Relaxed surfaces of ZnAlCrSe4 (Imma)

Miller indices refer to the conventional cell with roughly a = 7.5 Å, b = 7.5 Å, c = 10.6 Å. A slab's termination, or an adsorbate's site, needn't be the most stable one. Unless it was free, the lattice is the bulk crystal's, which may come from another functional.

A (110) slab with NH3 added as an adsorbate (Al8Cr8H3NSe32Zn8), relaxed in r2SCAN with the first 29 atoms held:
60
Lattice="10.5579 0 0 0 10.5703 0 0 0 24.8379" pbc="T T F"
Se 10.369 0.113 6.92
Se 8.055 2.65 6.914
Se 5.281 5.431 6.89
Se 2.747 7.748 6.938
Se 0.135 5.062 7.191
Se 7.698 8.071 7.21
Se 5.453 10.458 7.24
Cr 0.006 2.572 7.343
Se 2.528 2.814 7.258
Zn 8.59 5.965 7.287
Cr 5.209 7.937 7.344
Al 7.94 0.284 7.401
Al 2.917 5.315 7.405
Zn 1.287 9.232 8.327
Zn 6.524 3.913 8.383
Al 5.285 0 9.849
Cr 2.645 2.643 9.849
Se 0.102 2.739 9.753
Se 2.55 5.181 9.754
Al 0.006 5.285 9.849
Cr 7.924 7.928 9.849
Se 5.381 8.024 9.753
Se 7.829 10.467 9.754
Se 2.741 0.104 9.944
Se 5.189 2.546 9.946
Se 8.02 5.389 9.944
Se 10.467 7.832 9.946
Zn 9.246 1.309 11.169
Zn 3.967 6.594 11.169
Se 2.775 2.508 12.444
Se 5.46 5.183 12.421
Se 10.535 5.358 12.448
Se 8.044 7.839 12.405
Se 0.111 10.438 12.43
Se 5.25 0.073 12.515
Cr 5.336 2.668 12.478
Se 7.855 2.784 12.504
Cr 0.035 7.905 12.518
Al 2.624 10.509 12.45
Se 2.577 7.998 12.602
Al 8.038 5.343 12.705
Zn 1.392 3.928 13.998
Zn 6.715 9.162 14.029
Al 10.337 0.037 14.811
Zn 4.379 0.94 14.785
Al 5.258 5.504 14.804
Cr 8.032 2.633 14.929
Se 5.556 2.859 15.149
Se 7.783 5.168 15.147
Cr 2.632 7.853 15.133
Se 0.084 8.1 15.052
Se 2.439 10.368 15.153
Se 10.475 2.458 15.337
Se 7.995 0.154 15.413
Se 2.867 5.329 15.37
Se 5.205 7.843 15.419
N 2.474 7.866 17.252
H 1.869 7.105 17.545
H 2.093 8.736 17.607
H 3.388 7.722 17.67

A (110) slab with NH3 added as an adsorbate (Al8Cr8H3NSe32Zn8), relaxed in r2SCAN with the first 29 atoms held:
60
Lattice="10.5579 0 0 0 10.5703 0 0 0 24.8379" pbc="T T F"
Se 10.369 0.113 6.92
Se 8.055 2.65 6.914
Se 5.281 5.431 6.89
Se 2.747 7.748 6.938
Se 0.135 5.062 7.191
Se 7.698 8.071 7.21
Se 5.453 10.458 7.24
Cr 0.006 2.572 7.343
Se 2.528 2.814 7.258
Zn 8.59 5.965 7.287
Cr 5.209 7.937 7.344
Al 7.94 0.284 7.401
Al 2.917 5.315 7.405
Zn 1.287 9.232 8.327
Zn 6.524 3.913 8.383
Al 5.285 0 9.849
Cr 2.645 2.643 9.849
Se 0.102 2.739 9.753
Se 2.55 5.181 9.754
Al 0.006 5.285 9.849
Cr 7.924 7.928 9.849
Se 5.381 8.024 9.753
Se 7.829 10.467 9.754
Se 2.741 0.104 9.944
Se 5.189 2.546 9.946
Se 8.02 5.389 9.944
Se 10.467 7.832 9.946
Zn 9.246 1.309 11.169
Zn 3.967 6.594 11.169
Se 2.76 2.548 12.445
Se 5.444 5.193 12.427
Se 10.524 5.377 12.437
Se 8.031 7.844 12.401
Al 2.554 0.017 12.454
Se 5.216 0.09 12.487
Cr 5.318 2.675 12.478
Se 7.837 2.799 12.489
Cr 0.013 7.932 12.506
Se 2.541 8.044 12.497
Se 0.058 10.477 12.595
Al 8.028 5.346 12.701
Zn 1.374 3.973 14.006
Zn 6.684 9.18 13.97
Zn 4.52 0.833 14.85
Al 5.254 5.521 14.809
Cr 8.013 2.656 14.91
Cr 2.674 7.836 14.915
Se 0.152 8.024 15.032
Se 5.535 2.861 15.138
Se 7.76 5.188 15.148
Se 2.522 10.325 15.125
Al 10.361 10.561 15.139
Se 10.452 2.523 15.319
Se 7.916 0.175 15.37
Se 2.854 5.396 15.372
Se 5.166 7.871 15.375
N 10.527 10.464 17.187
H 10.014 9.66 17.538
H 0.936 10.385 17.491
H 10.135 0.733 17.605

A (110) slab with NH3 added as an adsorbate (Al8Cr8H3NSe32Zn8), relaxed in r2SCAN with the first 29 atoms held:
60
Lattice="10.5579 0 0 0 10.5703 0 0 0 24.8379" pbc="T T F"
Se 10.369 0.113 6.92
Se 8.055 2.65 6.914
Se 5.281 5.431 6.89
Se 2.747 7.748 6.938
Se 0.135 5.062 7.191
Se 7.698 8.071 7.21
Se 5.453 10.458 7.24
Cr 0.006 2.572 7.343
Se 2.528 2.814 7.258
Zn 8.59 5.965 7.287
Cr 5.209 7.937 7.344
Al 7.94 0.284 7.401
Al 2.917 5.315 7.405
Zn 1.287 9.232 8.327
Zn 6.524 3.913 8.383
Al 5.285 0 9.849
Cr 2.645 2.643 9.849
Se 0.102 2.739 9.753
Se 2.55 5.181 9.754
Al 0.006 5.285 9.849
Cr 7.924 7.928 9.849
Se 5.381 8.024 9.753
Se 7.829 10.467 9.754
Se 2.741 0.104 9.944
Se 5.189 2.546 9.946
Se 8.02 5.389 9.944
Se 10.467 7.832 9.946
Zn 9.246 1.309 11.169
Zn 3.967 6.594 11.169
Se 5.235 0.093 12.425
Se 2.757 2.559 12.432
Se 5.433 5.174 12.443
Se 8.029 7.844 12.408
Se 0.139 10.457 12.441
Al 2.701 0.04 12.474
Cr 5.298 2.634 12.473
Se 7.835 2.779 12.509
Se 10.515 5.369 12.461
Cr 0.016 7.921 12.506
Se 2.546 8.044 12.513
Al 8.01 5.339 12.699
Zn 6.647 9.232 13.928
Zn 1.37 3.941 14.022
Al 10.382 0.031 14.822
Al 5.238 5.474 14.827
Cr 7.985 2.632 14.936
Cr 2.647 7.871 14.936
Se 5.466 2.776 15.064
Se 0.135 8.105 15.06
Se 2.515 10.391 15.072
Se 7.739 5.157 15.16
Se 5.158 7.863 15.347
Se 8 0.135 15.371
Se 10.446 2.457 15.357
Se 2.831 5.411 15.386
Zn 4.482 0.809 15.82
H 6.326 0.115 17.421
H 5.164 9.535 17.426
N 5.317 10.543 17.477
H 4.979 0.318 18.369

A (110) slab with NH3 added as an adsorbate (Al8Cr8H3NSe32Zn8), relaxed in HSE06+D4 with the first 29 atoms held:
60
Lattice="10.5579 0 0 0 10.5703 0 0 0 24.8379" pbc="T T F"
Se 10.369 0.113 6.92
Se 8.055 2.65 6.914
Se 5.281 5.431 6.89
Se 2.747 7.748 6.938
Se 0.135 5.062 7.191
Se 7.698 8.071 7.21
Se 5.453 10.458 7.24
Cr 0.006 2.572 7.343
Se 2.528 2.814 7.258
Zn 8.59 5.965 7.287
Cr 5.209 7.937 7.344
Al 7.94 0.284 7.401
Al 2.917 5.315 7.405
Zn 1.287 9.232 8.327
Zn 6.524 3.913 8.383
Al 5.285 0 9.849
Cr 2.645 2.643 9.849
Se 0.102 2.739 9.753
Se 2.55 5.181 9.754
Al 0.006 5.285 9.849
Cr 7.924 7.928 9.849
Se 5.381 8.024 9.753
Se 7.829 10.467 9.754
Se 2.741 0.104 9.944
Se 5.189 2.546 9.946
Se 8.02 5.389 9.944
Se 10.467 7.832 9.946
Zn 9.246 1.309 11.169
Zn 3.967 6.594 11.169
Se 2.789 2.497 12.408
Cr 5.338 2.667 12.443
Se 7.844 2.801 12.443
Se 5.48 5.167 12.355
Se 10.53 5.366 12.408
Se 8.06 7.828 12.366
Se 0.132 10.422 12.368
Al 2.641 10.516 12.431
Se 5.247 0.084 12.459
Cr 0.04 7.906 12.477
Se 2.567 8.014 12.543
Al 8.038 5.339 12.627
Zn 1.401 3.928 13.921
Zn 6.718 9.169 13.926
Al 10.329 0.03 14.727
Al 5.272 5.521 14.717
Zn 4.44 0.89 14.804
Cr 8.035 2.645 14.856
Cr 2.638 7.864 15.05
Se 0.09 8.117 14.995
Se 5.563 2.863 15.073
Se 7.778 5.176 15.062
Se 2.447 10.371 15.055
Se 10.477 2.439 15.236
Se 7.994 0.166 15.306
Se 2.89 5.346 15.264
Se 5.2 7.853 15.31
N 2.505 7.874 17.156
H 1.958 7.077 17.46
H 2.078 8.719 17.517
H 3.436 7.789 17.552

A (110) slab with NH3 added as an adsorbate (Al8Cr8H3NSe32Zn8), relaxed in HSE06+D4 with the first 29 atoms held:
60
Lattice="10.5579 0 0 0 10.5703 0 0 0 24.8379" pbc="T T F"
Se 10.369 0.113 6.92
Se 8.055 2.65 6.914
Se 5.281 5.431 6.89
Se 2.747 7.748 6.938
Se 0.135 5.062 7.191
Se 7.698 8.071 7.21
Se 5.453 10.458 7.24
Cr 0.006 2.572 7.343
Se 2.528 2.814 7.258
Zn 8.59 5.965 7.287
Cr 5.209 7.937 7.344
Al 7.94 0.284 7.401
Al 2.917 5.315 7.405
Zn 1.287 9.232 8.327
Zn 6.524 3.913 8.383
Al 5.285 0 9.849
Cr 2.645 2.643 9.849
Se 0.102 2.739 9.753
Se 2.55 5.181 9.754
Al 0.006 5.285 9.849
Cr 7.924 7.928 9.849
Se 5.381 8.024 9.753
Se 7.829 10.467 9.754
Se 2.741 0.104 9.944
Se 5.189 2.546 9.946
Se 8.02 5.389 9.944
Se 10.467 7.832 9.946
Zn 9.246 1.309 11.169
Zn 3.967 6.594 11.169
Al 2.705 0.037 12.438
Se 5.228 0.104 12.389
Se 2.771 2.545 12.401
Cr 5.302 2.635 12.439
Se 5.453 5.157 12.377
Se 10.511 5.375 12.419
Se 8.043 7.83 12.371
Se 0.159 10.44 12.38
Se 7.823 2.795 12.45
Cr 0.017 7.919 12.47
Se 2.534 8.059 12.457
Al 8.012 5.334 12.628
Zn 6.652 9.232 13.837
Zn 1.375 3.94 13.944
Al 10.39 0.024 14.743
Al 5.255 5.47 14.744
Cr 7.992 2.64 14.867
Cr 2.65 7.874 14.869
Se 5.481 2.785 15
Se 0.139 8.112 15.008
Se 2.516 10.389 14.991
Se 7.744 5.162 15.078
Se 5.156 7.854 15.234
Se 8.013 0.145 15.257
Se 10.451 2.439 15.263
Se 2.855 5.414 15.286
Zn 4.519 0.778 15.701
H 6.365 0.072 17.299
H 5.201 9.497 17.297
N 5.357 10.502 17.355
H 5.021 0.271 18.247
